Relaxed surfaces of Hf4AuC2N (R-3m)

Miller indices refer to the conventional cell with roughly a = 3.3 Å, c = 37.0 Å. A slab's termination, or an adsorbate's site, needn't be the most stable one. Unless it was free, the lattice is the bulk crystal's, which may come from another functional.

A (0001) slab (1 Au, 2 C, 4 Hf and 1 N atoms), relaxed in r2SCAN with the first 3 atoms held:
8
Lattice="3.2634 0 0 -1.6317 2.8262 0 0 0 25.0802" pbc="T T F"
C 0 1.884 11.001
Hf 0 0 12.316
N 1.632 0.942 13.658
Au 0 0 7.657
Hf 1.632 0.942 9.762
Hf 0 1.884 15.011
C 0 0 16.324
Hf 1.632 0.942 17.562

A (01-18) slab (5 Au, 10 C, 20 Hf and 5 N atoms), relaxed in r2SCAN:
40
Lattice="3.2634 0 0 0 14.4385 0 0 0 25.3689" pbc="T T F"
Hf 0 4.572 7.511
C 1.632 3.095 7.605
Hf 0 1.447 7.913
Au 1.632 7.103 7.899
N 1.632 14.284 7.927
C 1.632 11.096 8.103
Hf 0 9.574 8.213
Hf 0 12.743 8.168
Hf 1.632 3.239 9.95
C 0 1.652 10.09
Au 0 5.622 10.128
Hf 1.632 0.067 10.262
N 0 12.833 10.268
C 0 9.581 10.441
Hf 1.632 11.174 10.454
Hf 1.632 8.006 10.609
Hf 0 1.737 12.364
C 1.632 0.163 12.53
Hf 0 12.996 12.598
Au 1.632 4.112 12.684
N 1.632 11.331 12.684
C 1.632 8.061 12.839
Hf 0 9.667 12.771
Hf 0 6.488 13.004
Hf 1.632 0.218 14.76
Hf 1.632 11.488 14.915
C 0 13.082 14.928
Hf 1.632 8.157 15.107
N 0 9.83 15.101
Au 0 2.602 15.24
C 0 6.572 15.279
Hf 1.632 4.985 15.419
Hf 0 9.92 17.201
Hf 0 13.088 17.156
C 1.632 11.567 17.266
N 1.632 8.379 17.441
Au 1.632 1.121 17.47
Hf 0 6.777 17.456
C 1.632 5.129 17.764
Hf 0 3.652 17.858

A (0 1 -1 11) slab (10 Au, 20 C, 40 Hf and 10 N atoms), relaxed in r2SCAN with the first 26 atoms held:
80
Lattice="3.2634 0 0 0 32.1905 0 0 0 25.8125" pbc="T T F"
C 1.632 8.564 11.012
C 0 24.659 11.012
Hf 0 10.139 11.107
Hf 1.632 26.234 11.107
Au 1.632 12.456 11.825
Au 0 28.551 11.825
Hf 0 14.773 12.543
Hf 1.632 30.868 12.543
C 0 0.253 12.638
C 1.632 16.348 12.638
Hf 1.632 1.865 12.763
Hf 0 17.96 12.763
N 0 3.499 12.906
N 1.632 19.594 12.906
Hf 1.632 5.132 13.05
Hf 0 21.227 13.05
C 0 6.744 13.175
C 1.632 22.84 13.175
Hf 1.632 8.32 13.269
Hf 0 24.415 13.269
Au 0 10.636 13.987
Au 1.632 26.732 13.987
Hf 1.632 12.953 14.706
Hf 0 29.049 14.706
C 0 14.528 14.8
C 1.632 30.624 14.8
Au 0 0.161 7.677
Hf 1.632 2.443 8.262
C 0 3.941 8.335
Hf 0 18.522 8.299
C 1.632 20.018 8.355
Hf 1.632 5.558 8.632
N 0 7.117 8.603
Hf 0 21.643 8.642
N 1.632 23.203 8.607
Hf 1.632 8.702 8.83
C 0 10.382 8.79
Hf 0 24.788 8.829
C 1.632 26.468 8.787
Hf 1.632 11.854 8.962
Hf 0 27.942 8.953
Au 1.632 30.314 9.619
Au 0 14.223 9.715
Hf 0 0.481 10.414
C 1.632 2.078 10.435
Hf 1.632 16.581 10.363
C 0 18.181 10.462
Hf 0 3.668 10.68
N 1.632 5.33 10.717
Hf 1.632 19.755 10.684
N 0 21.426 10.728
Hf 0 6.982 10.949
Hf 1.632 23.078 10.95
Hf 0 0.015 14.864
Hf 1.632 16.11 14.863
N 1.632 1.667 15.095
Hf 0 3.329 15.133
N 0 17.762 15.084
Hf 1.632 19.433 15.129
C 1.632 4.92 15.377
Hf 0 6.516 15.398
C 0 21.007 15.35
Hf 1.632 22.607 15.449
Au 0 24.964 16.097
Au 1.632 8.874 16.194
Hf 0 11.246 16.859
Hf 1.632 27.334 16.851
C 1.632 12.719 17.026
Hf 0 14.4 16.984
C 0 28.806 17.022
Hf 1.632 30.485 16.982
Hf 1.632 1.439 17.181
N 1.632 15.984 17.205
Hf 0 17.544 17.17
N 0 32.071 17.21
C 0 3.057 17.478
C 1.632 19.17 17.458
Hf 0 20.665 17.513
Hf 1.632 4.555 17.551
Au 0 6.837 18.136

A (01-15) slab (8 Au, 16 C, 32 Hf and 8 N atoms), relaxed in r2SCAN:
64
Lattice="3.2634 0 0 0 26.371 0 0 0 25.5588" pbc="T T F"
Au 0 26.08 7.367
Hf 0 10.577 7.721
Hf 1.632 23.83 7.673
C 1.632 9.208 7.99
C 0 22.427 8.053
Hf 0 7.671 8.637
Hf 1.632 20.877 8.651
N 1.632 6.128 8.913
N 0 19.333 8.914
Hf 0 4.668 9.405
Hf 1.632 17.86 9.4
C 1.632 3.046 9.594
C 0 16.242 9.587
Au 0 12.329 9.849
Hf 0 1.576 9.908
Hf 1.632 14.761 9.931
Au 1.632 25.445 9.98
Hf 1.632 9.831 10.309
Hf 0 23.009 10.339
C 0 8.291 10.742
C 1.632 21.482 10.76
Hf 1.632 6.762 11.173
Hf 0 19.944 11.187
N 0 5.109 11.464
N 1.632 18.296 11.457
Hf 1.632 3.478 11.893
Hf 0 16.674 11.889
C 0 1.904 12.139
C 1.632 15.098 12.129
Hf 1.632 0.382 12.59
Hf 0 13.572 12.564
Au 1.632 11.18 12.747
Au 0 24.339 12.812
Hf 0 8.765 12.969
Hf 1.632 21.946 12.995
C 1.632 7.243 13.42
C 0 20.42 13.43
Hf 0 5.669 13.665
Hf 1.632 18.844 13.67
N 1.632 4.039 14.094
N 0 17.223 14.101
Hf 0 2.385 14.386
Hf 1.632 15.574 14.371
C 1.632 0.856 14.817
C 0 14.036 14.799
Hf 1.632 12.509 15.219
Hf 0 25.687 15.25
Au 0 10.073 15.578
Hf 0 20.757 15.628
Hf 1.632 7.571 15.651
Au 1.632 23.189 15.71
C 0 6.101 15.965
C 1.632 19.276 15.971
Hf 1.632 4.479 16.154
Hf 0 17.658 16.158
N 0 3.019 16.646
N 1.632 16.185 16.645
Hf 1.632 1.476 16.922
Hf 0 14.641 16.908
C 1.632 13.091 17.506
C 0 26.31 17.569
Hf 1.632 24.941 17.838
Hf 0 11.688 17.885
Au 1.632 9.438 18.192
